Relaxed structures from a DFT study of the aqueous equilibrium [Zr(OH)4(H2O)2] + C3H6O3 ⇌ [Zr(C3H4O3)(OH)2(H2O)3] + H2O; ligand, in any protonation state: L-lactate

They can include metastable forms and fragments. Learned potentials proposed many of the starting structures.

A dissolved species (3 C, 10 H, 7 O and 1 Zr atoms, singlet), relaxed in B3LYP-D4 in a continuum of water:
21
pbc="F F F"
Zr -0.788 -0.235 -0.963
O 1.195 -0.45 -0.758
C 1.834 -0.737 0.464
C 2.825 0.36 0.852
C 0.761 -0.931 1.553
O -0.454 -0.735 1.148
O 1.065 -1.249 2.708
H 2.374 -1.7 0.384
H 3.584 0.47 0.063
H 2.304 1.322 0.978
H 3.336 0.107 1.793
O -1.267 -1.992 -1.779
O -2.992 -0.212 -0.297
O -0.837 0.957 -2.578
O -0.96 1.814 0.113
H -2.119 -2.328 -2.089
H -3.438 -1.065 -0.161
H -3.254 0.356 0.447
H -0.57 1.88 -2.68
H -1.113 1.835 1.072
H -1.487 2.533 -0.27

A dissolved species (3 C, 12 H, 8 O and 1 Zr atoms, singlet), relaxed in B3LYP-D4 in a continuum of water:
24
pbc="F F F"
Zr 2.051 0.035 -0.207
O -1.57 0.22 -0.662
C -1.965 0.491 0.691
C -2.751 -0.682 1.274
C -0.73 0.798 1.549
O 0.432 0.496 1.093
O -0.917 1.297 2.664
H -2.586 1.402 0.702
H -3.087 -0.449 2.294
H -2.129 -1.59 1.299
H -3.639 -0.876 0.652
O 0.455 -1.562 -0.861
O 0.695 1.384 -1.535
O 2.851 -1.427 0.909
O 3.015 -0.31 -1.93
O 3.167 1.569 0.441
H -2.364 0.152 -1.216
H -0.425 -1.113 -0.874
H 0.579 -1.959 -1.738
H 0.834 1.348 -2.494
H -0.247 1.13 -1.371
H 2.58 -2.355 0.943
H 2.769 -0.11 -2.843
H 2.982 2.111 1.221

A dissolved species (3 C, 10 H, 7 O and 1 Zr atoms, singlet), relaxed in B3LYP-D4 in a continuum of water:
21
pbc="F F F"
Zr 0.449 -1.217 -1.156
O -1.096 -0.052 0.099
C -1.005 1.372 0.274
C -0.784 1.746 1.733
C 0.138 1.843 -0.63
O 0.794 0.911 -1.24
O 0.379 3.047 -0.735
H -1.934 1.831 -0.103
H -0.749 2.84 1.835
H 0.16 1.319 2.107
H -1.617 1.367 2.344
O -0.68 -1.291 -2.798
O -0.246 -2.796 -0.151
O 2.164 -1.83 -1.983
O 1.743 -0.89 0.811
H -1.733 -0.454 0.711
H -1.582 -1.616 -2.928
H -0.756 -2.843 0.67
H 3.028 -1.935 -1.561
H 1.45 -1.377 1.598
H 1.878 0.026 1.103

A dissolved species (3 C, 12 H, 8 O and 1 Zr atoms, singlet), relaxed in B3LYP-D4 in a continuum of water:
24
pbc="F F F"
Zr -0.405 -0.422 -0.564
O 0.104 -0.759 1.384
C 0.802 0.157 2.185
C 2.194 -0.357 2.561
C 0.891 1.496 1.441
O 1.368 2.51 1.965
O 0.43 1.453 0.233
H 0.235 0.351 3.117
H 2.801 -0.523 1.656
H 2.715 0.362 3.21
H 2.103 -1.311 3.102
O -0.07 1.16 -2.296
O -1.461 -1.088 -2.624
O -2.302 0.899 -0.356
O -1.712 -1.963 -0.188
O 1.234 -1.323 -1.307
H -2.139 -1.748 -2.406
H 1.451 -1.359 -2.249
H -3.134 0.566 -0.731
H 0.325 0.847 -3.126
H -1.783 -2.241 0.736
H -2.248 1.837 -0.601
H -1.906 -0.417 -3.167
H 0.506 1.874 -1.974

A dissolved species with 12 outer waters (3 C, 34 H, 19 O and 1 Zr atoms, singlet), relaxed in B3LYP-D4 in a continuum of water:
57
pbc="F F F"
Zr 0.027 0.597 -0.552
O -1.32 1.565 0.973
C -1.204 2.939 1.339
C -0.893 3.103 2.822
C -0.118 3.544 0.443
O 0.451 2.718 -0.379
O 0.166 4.739 0.526
H -2.148 3.456 1.092
H -0.812 4.17 3.073
H 0.052 2.602 3.077
H -1.704 2.666 3.422
O -1.326 0.624 -1.979
O -0.521 -1.233 0.243
O 1.602 0.244 -1.744
O 1.454 0.488 1.314
H -1.99 1.045 1.522
H -2.066 0.039 -2.256
H -0.499 -1.293 1.218
H 2.551 0.329 -1.513
H 2.154 -0.21 1.231
H 1.917 1.307 1.643
O 3.289 -1.464 0.894
H 3.744 -1.874 1.644
H 2.692 -2.16 0.512
O 3.267 3.084 -0.506
H 3.633 2.191 -0.68
H 2.302 2.991 -0.644
O 1.407 -3.068 -0.24
H 0.64 -2.458 -0.057
H 1.166 -3.924 0.143
O 1.281 -2.217 -2.909
H 1.37 -2.725 -2.074
H 1.39 -1.284 -2.594
O -5.619 -1.557 -3.955
H -4.765 -1.486 -3.462
H -5.826 -2.503 -3.95
O -3.144 -1.762 0.132
H -2.151 -1.65 0.115
H -3.296 -2.686 0.384
O -1.257 -2.77 -3.755
H -1.336 -3.731 -3.657
H -0.341 -2.553 -3.436
O -2.871 -0.009 2.352
H -2.085 -0.409 2.781
H -3.122 -0.652 1.652
O -0.289 -0.789 3.104
H 0.405 -0.249 2.664
H 0.179 -1.408 3.682
O 2.757 2.687 2.146
H 3.081 2.94 1.245
H 3.553 2.458 2.649
O -3.238 -1.281 -2.606
H -3.31 -1.539 -1.657
H -2.546 -1.877 -2.989
O 4.243 0.445 -0.833
H 4.063 -0.289 -0.2
H 4.957 0.137 -1.411

A dissolved species with 12 outer waters (3 C, 34 H, 19 O and 1 Zr atoms, singlet), relaxed in B3LYP-D4 in a continuum of water:
57
pbc="F F F"
Zr 0.753 -0.039 -0.77
O -0.836 1.178 0.249
C -0.816 2.605 0.242
C -0.68 3.154 1.659
C 0.341 3.036 -0.663
O 1.059 2.078 -1.143
O 0.546 4.233 -0.897
H -1.746 2.973 -0.221
H -0.688 4.253 1.647
H 0.257 2.805 2.117
H -1.527 2.806 2.268
O -0.388 -0.362 -2.4
O 0.069 -1.522 0.425
O 2.413 -0.763 -1.733
O 2.113 0.454 0.972
H -1.776 0.802 0.413
H 0.016 -0.738 -3.206
H -0.157 -1.276 1.35
H 3.102 -1.263 -1.271
H 2.199 -0.151 1.759
H 2.971 0.942 0.842
O 3.658 1.714 -2.254
H 3.363 0.776 -2.208
H 2.825 2.184 -2.054
O -3.085 -0.689 -2.077
H -3.225 -1.664 -2.076
H -2.115 -0.574 -2.24
O -0.673 -0.76 3.047
H -0.836 0.187 2.92
H -1.547 -1.194 2.904
O -3.187 0.214 0.477
H -3.192 -0.558 1.088
H -3.238 -0.166 -0.441
O -3.391 -3.449 -1.888
H -2.757 -3.549 -1.136
H -2.977 -3.913 -2.631
O -1.73 -3.495 0.283
H -1.012 -2.804 0.241
H -1.288 -4.321 0.529
O 4.35 1.827 0.416
H 4.244 1.814 -0.569
H 5.176 1.35 0.59
O -2.978 -1.978 2.189
H -3.713 -2.383 2.674
H -2.63 -2.669 1.574
O 2.134 -1.26 3.054
H 2.205 -2.075 2.506
H 1.173 -1.17 3.216
O 1.565 -1.44 -4.246
H 1.507 -2.404 -4.33
H 1.994 -1.286 -3.368
O 2.083 -3.267 1.107
H 1.683 -4.118 1.342
H 1.336 -2.717 0.763
O -1.368 6.196 -0.446
H -0.9 6.937 -0.033
H -0.68 5.5 -0.559

A dissolved species with 12 outer waters (3 C, 34 H, 19 O and 1 Zr atoms, singlet), relaxed in B3LYP-D4 in a continuum of water:
57
pbc="F F F"
Zr 0.656 -0.28 -0.894
O 2.592 -0.617 -0.448
C 3.072 -1.072 0.794
C 3.989 -0.038 1.45
C 1.874 -1.408 1.698
O 0.722 -1.127 1.196
O 2.051 -1.913 2.819
H 3.631 -2.015 0.653
H 4.841 0.171 0.787
H 3.442 0.901 1.629
H 4.377 -0.414 2.408
O 0.115 -2.068 -1.68
O -1.546 -0.075 -0.505
O 0.942 0.839 -2.53
O 0.495 1.612 0.351
H -0.812 -2.368 -1.653
H -2.068 -0.932 -0.642
H -1.818 0.348 0.35
H 0.393 1.578 -2.881
H -0.213 1.61 1.032
H 0.458 2.498 -0.109
O 1.428 -4.148 -0.444
H 1.241 -4.043 0.5
H 0.966 -3.386 -0.873
O -4.403 -0.992 -2.838
H -3.965 -0.113 -2.756
H -5.329 -0.832 -2.603
O -1.528 -1.456 2.685
H -1.141 -1.73 3.548
H -0.731 -1.421 2.097
O 0.519 3.946 -0.928
H 0.21 4.713 -0.423
H 1.503 4.067 -1.038
O -0.695 2.963 -3.248
H -0.377 3.426 -2.442
H -1.525 2.511 -2.981
O -2.741 -2.307 -1.068
H -3.123 -2.622 -0.212
H -3.474 -1.971 -1.635
O -3.406 -3.047 1.476
H -2.751 -2.485 1.964
H -4.274 -2.76 1.798
O 0.128 -2.253 4.745
H 0.308 -1.594 5.432
H 0.84 -2.121 4.069
O 3.196 4.047 -1.237
H 3.651 4.187 -0.393
H 3.405 3.11 -1.495
O 3.583 1.496 -2.099
H 2.668 1.368 -2.45
H 3.585 0.829 -1.382
O -2.932 1.406 -2.423
H -3.535 2.001 -1.95
H -2.415 0.956 -1.716
O -1.775 1.115 1.892
H -1.784 0.266 2.403
H -2.523 1.644 2.204

A dissolved species with 12 outer waters (3 C, 34 H, 19 O and 1 Zr atoms, singlet), relaxed in B3LYP-D4 in a continuum of water:
57
pbc="F F F"
Zr -0.326 0.177 -0.341
O 1.691 0.18 -0.261
C 2.457 -0.065 0.897
C 3.353 1.124 1.238
C 1.496 -0.398 2.05
O 0.25 -0.394 1.724
O 1.912 -0.634 3.194
H 3.086 -0.963 0.742
H 4.021 1.338 0.392
H 2.744 2.018 1.444
H 3.969 0.903 2.122
O -0.606 -1.737 -1.023
O -2.419 -0.029 0.463
O -0.511 1.143 -2.108
O -0.614 2.167 0.652
H -1.513 -2.002 -1.261
H -2.961 -0.599 -0.148
H -2.469 -0.436 1.378
H -0.044 1.97 -2.351
H -0.748 2.202 1.642
H 0.031 2.896 0.416
O 0.129 -3.626 0.799
H -0.107 -2.943 0.12
H 0.339 -4.424 0.293
O 1.102 -2.773 -2.843
H 0.46 -2.452 -2.156
H 0.646 -3.498 -3.296
O 1.334 3.205 -2.606
H 1.487 3.78 -3.371
H 2.016 2.482 -2.658
O 0 0.355 4.922
H -0.722 -0.29 4.984
H 0.68 -0.089 4.359
O -2.156 -1.087 2.885
H -1.209 -0.875 2.736
H -2.202 -2.065 2.756
O -0.984 2.354 3.29
H -1.929 2.413 3.495
H -0.641 1.626 3.867
O -2.083 -3.8 2.392
H -1.297 -3.803 1.788
H -2.822 -4.106 1.845
O 2.929 1.014 -2.566
H 2.384 0.512 -3.215
H 2.572 0.705 -1.697
O 0.963 -0.286 -4.083
H 1.028 -1.211 -3.749
H 0.353 0.151 -3.449
O 1.091 4.08 -0.055
H 1.259 3.835 -1
H 1.938 3.945 0.396
O -3.461 -1.511 -1.51
H -3.333 -0.85 -2.241
H -4.37 -1.837 -1.591
O -2.8 0.366 -3.362
H -1.977 0.727 -2.943
H -3.416 1.113 -3.396

A dissolved species with 12 outer waters (3 C, 36 H, 20 O and 1 Zr atoms, singlet), relaxed in B3LYP-D4 in a continuum of water:
60
pbc="F F F"
Zr -0.258 -0.133 0.088
O -0.186 -0.541 2.094
C 0.368 0.302 3.066
C 1.606 -0.315 3.724
C 0.712 1.632 2.402
O 1.074 2.632 3.052
O 0.599 1.634 1.122
H -0.38 0.521 3.851
H 2.388 -0.502 2.971
H 2.011 0.351 4.5
H 1.331 -1.271 4.194
O 0.61 1.251 -1.608
O -1.135 -0.63 -2.046
O -1.969 1.311 0.047
O -1.55 -1.775 0.248
O 1.49 -1.124 -0.311
H -2.011 -1.086 -2.069
H 1.79 -1.099 -1.244
H -2.8 1.106 -0.464
H 1.082 0.688 -2.267
H -1.654 -2.071 1.163
H -1.781 2.289 -0.048
H -1.188 0.105 -2.675
H 1.265 1.931 -1.321
O 1.878 -0.709 -3.075
H 1.395 -1.527 -3.362
H 2.727 -0.711 -3.54
O -2.808 -4.499 -2.586
H -2.611 -4.516 -3.535
H -1.93 -4.436 -2.148
O 0.366 4.866 1.588
H -0.025 5.5 2.207
H 0.672 4.112 2.147
O 1.808 -3.721 0.353
H 1.752 -2.747 0.153
H 2.663 -4.003 -0.004
O -1.452 3.91 -0.228
H -1.035 4.053 -1.091
H -0.794 4.252 0.431
O -4.229 0.672 -1.274
H -4.301 1.13 -2.126
H -4.097 -0.275 -1.503
O -0.493 -3.837 -1.208
H 0.339 -4.032 -0.72
H -0.89 -3.088 -0.693
O -3.469 -1.976 -1.571
H -2.894 -2.029 -0.761
H -3.374 -2.852 -2.01
O 0.512 -2.999 -3.636
H 0.115 -3.272 -2.77
H -0.247 -2.828 -4.214
O 2.371 2.959 -0.41
H 1.737 2.777 0.321
H 2.4 3.922 -0.512
O 0.905 2.719 5.81
H 0.963 2.67 4.827
H 0.531 3.594 5.99
O 3.724 0.459 0.372
H 2.931 -0.098 0.201
H 3.445 1.353 0.106

A dissolved species with 12 outer waters (3 C, 36 H, 20 O and 1 Zr atoms, singlet), relaxed in B3LYP-D4 in a continuum of water:
60
pbc="F F F"
Zr -0.116 0.02 0.307
O 0.241 -0.426 2.289
C 1.15 0.27 3.102
C 2.294 -0.623 3.586
C 1.665 1.475 2.314
O 2.472 2.286 2.801
O 1.198 1.566 1.119
H 0.623 0.68 3.987
H 2.858 -1.023 2.731
H 2.98 -0.057 4.233
H 1.886 -1.464 4.166
O 0.987 1.016 -1.437
O -1.206 -0.424 -1.796
O -1.441 1.844 0.191
O -1.905 -0.93 0.805
O 1.081 -1.559 -0.249
H -2.099 -0.838 -1.706
H 1.221 -1.701 -1.2
H -2.347 1.693 -0.193
H 1.251 0.462 -2.2
H -2.15 -0.842 1.738
H -1.077 2.626 -0.301
H -1.366 0.421 -2.286
H 1.548 1.829 -1.395
O -3.695 -1.348 -1.084
H -3.164 -1.235 -0.248
H -3.775 -2.323 -1.19
O -0.496 3.811 -1.406
H -0.772 4.734 -1.299
H 0.493 3.809 -1.397
O 3.687 -0.507 0.077
H 3.52 0.44 0.193
H 2.785 -0.896 0.011
O 2.207 3.413 -1.348
H 2.755 3.717 -2.087
H 2.697 3.658 -0.515
O -3.804 1.524 -1.137
H -3.3 1.716 -1.956
H -3.973 0.563 -1.182
O 1.099 -1.123 -3.18
H 1.183 -1.254 -4.136
H 0.138 -1.087 -2.992
O -3.57 -4.149 -1.063
H -3.116 -4.507 -1.84
H -2.872 -4.09 -0.361
O -1.794 1.971 -3.027
H -1.295 2.701 -2.594
H -1.728 2.12 -3.982
O -0.957 -2.497 3.609
H -1.319 -3.043 2.889
H -0.511 -1.751 3.133
O -1.781 -3.677 0.956
H -0.834 -3.928 0.844
H -1.787 -2.694 0.838
O 3.425 4.058 0.968
H 4.385 3.93 0.951
H 3.089 3.418 1.65
O 0.96 -4.031 0.786
H 1.31 -4.625 0.106
H 1.063 -3.115 0.407

A dissolved species with 12 outer waters (3 C, 36 H, 20 O and 1 Zr atoms, singlet), relaxed in B3LYP-D4 in a continuum of water:
60
pbc="F F F"
Zr 0.402 -0.2 -1.002
O -0.941 1.105 0.253
C -0.804 2.527 0.312
C -0.803 3.049 1.743
C 0.483 2.867 -0.435
O 1.107 1.874 -0.955
O 0.862 4.046 -0.517
H -1.633 2.987 -0.254
H -0.666 4.139 1.736
H 0.009 2.59 2.324
H -1.762 2.825 2.23
O -0.683 0.406 -2.61
O -0.785 -1.648 -0.085
O 2.41 -0.434 -1.526
O 1.427 -0.308 1.119
H -1.629 0.754 0.912
H -1.043 -0.278 -3.203
H -1.067 -1.477 0.826
H 2.973 0.321 -1.299
H 2.06 -1.069 1.091
H 0.82 -0.476 1.89
O 0.51 -2.146 -2.345
H 0.65 -2.947 -1.787
H 1.257 -2.126 -2.998
O 2.624 1.932 2.266
H 3.58 1.786 2.332
H 2.283 1.158 1.762
O -2.527 0.208 2.087
H -1.816 -0.175 2.648
H -3.144 -0.528 1.852
O 0.699 -3.869 -0.224
H 0.255 -4.721 -0.102
H 0.035 -3.162 -0.003
O 2.724 -1.685 -3.842
H 3.402 -2.374 -3.777
H 2.815 -1.145 -3.009
O -0.167 -0.588 3.289
H 0.27 0.11 3.847
H -0.054 -1.421 3.77
O 1.142 1.434 4.535
H 1.754 1.66 3.792
H 1.716 1.168 5.269
O -3.258 -1.613 -1.263
H -2.347 -1.655 -0.871
H -3.374 -0.659 -1.479
O 3.328 4.386 -1.72
H 2.444 4.274 -1.296
H 3.526 5.33 -1.631
O 3.052 -2.391 0.348
H 2.981 -1.807 -0.443
H 2.339 -3.049 0.216
O -1.934 -2.103 -3.762
H -1.071 -2.308 -3.347
H -2.529 -2.003 -2.989
O -3.249 1.109 -1.919
H -2.299 0.985 -2.172
H -3.705 1.305 -2.751
O -4.354 -1.673 1.251
H -4.045 -1.729 0.311
H -4.248 -2.568 1.605

A dissolved species with 12 outer waters (3 C, 36 H, 20 O and 1 Zr atoms, singlet), relaxed in B3LYP-D4 in a continuum of water:
60
pbc="F F F"
Zr 0.077 0.177 -0.964
O -1.09 1.513 0.455
C -0.962 2.933 0.445
C -0.686 3.47 1.846
C 0.148 3.275 -0.548
O 0.706 2.295 -1.144
O 0.457 4.468 -0.737
H -1.892 3.376 0.048
H -0.621 4.567 1.829
H 0.257 3.06 2.237
H -1.508 3.182 2.517
O -1.494 0.707 -2.186
O -0.765 -1.28 0.228
O 1.907 -0.09 -1.863
O 1.439 0.429 0.915
H -1.992 1.223 0.816
H -1.445 0.413 -3.107
H -1.165 -1.093 1.096
H 2.544 0.628 -1.731
H 2.421 0.328 0.834
H 1.191 -0.077 1.724
O -0.124 -1.641 -2.412
H -0.941 -2.155 -2.258
H 0.594 -2.332 -2.462
O 4.128 -0.004 0.745
H 3.997 -0.876 0.303
H 4.498 -0.21 1.617
O 3.203 -2.175 -0.689
H 2.732 -1.435 -1.158
H 2.542 -2.484 -0.023
O -3.816 -0.297 -1.194
H -3.728 -1.26 -1.266
H -2.971 0.06 -1.582
O -1.974 -3.288 -1.01
H -1.639 -2.541 -0.437
H -2.905 -3.42 -0.778
O 1.65 -3.68 -2.506
H 2.363 -3.303 -1.948
H 1.158 -4.278 -1.898
O -3.362 0.648 1.337
H -2.986 -0.048 1.917
H -3.62 0.198 0.493
O 0.854 -1.202 3.087
H 1.42 -1.185 3.874
H 1.079 -2.027 2.602
O 0.089 -5.044 -0.636
H -0.758 -4.547 -0.762
H -0.147 -5.983 -0.621
O 1.17 -3.011 1.018
H 0.467 -2.396 0.676
H 0.9 -3.883 0.667
O -1.894 -1.129 2.935
H -0.932 -1.145 3.148
H -2.207 -2.032 3.099
O -1.133 6.633 -0.085
H -1.459 6.517 0.819
H -0.584 5.832 -0.253
O 2.478 4.94 -2.563
H 1.755 4.777 -1.911
H 2.57 5.903 -2.592
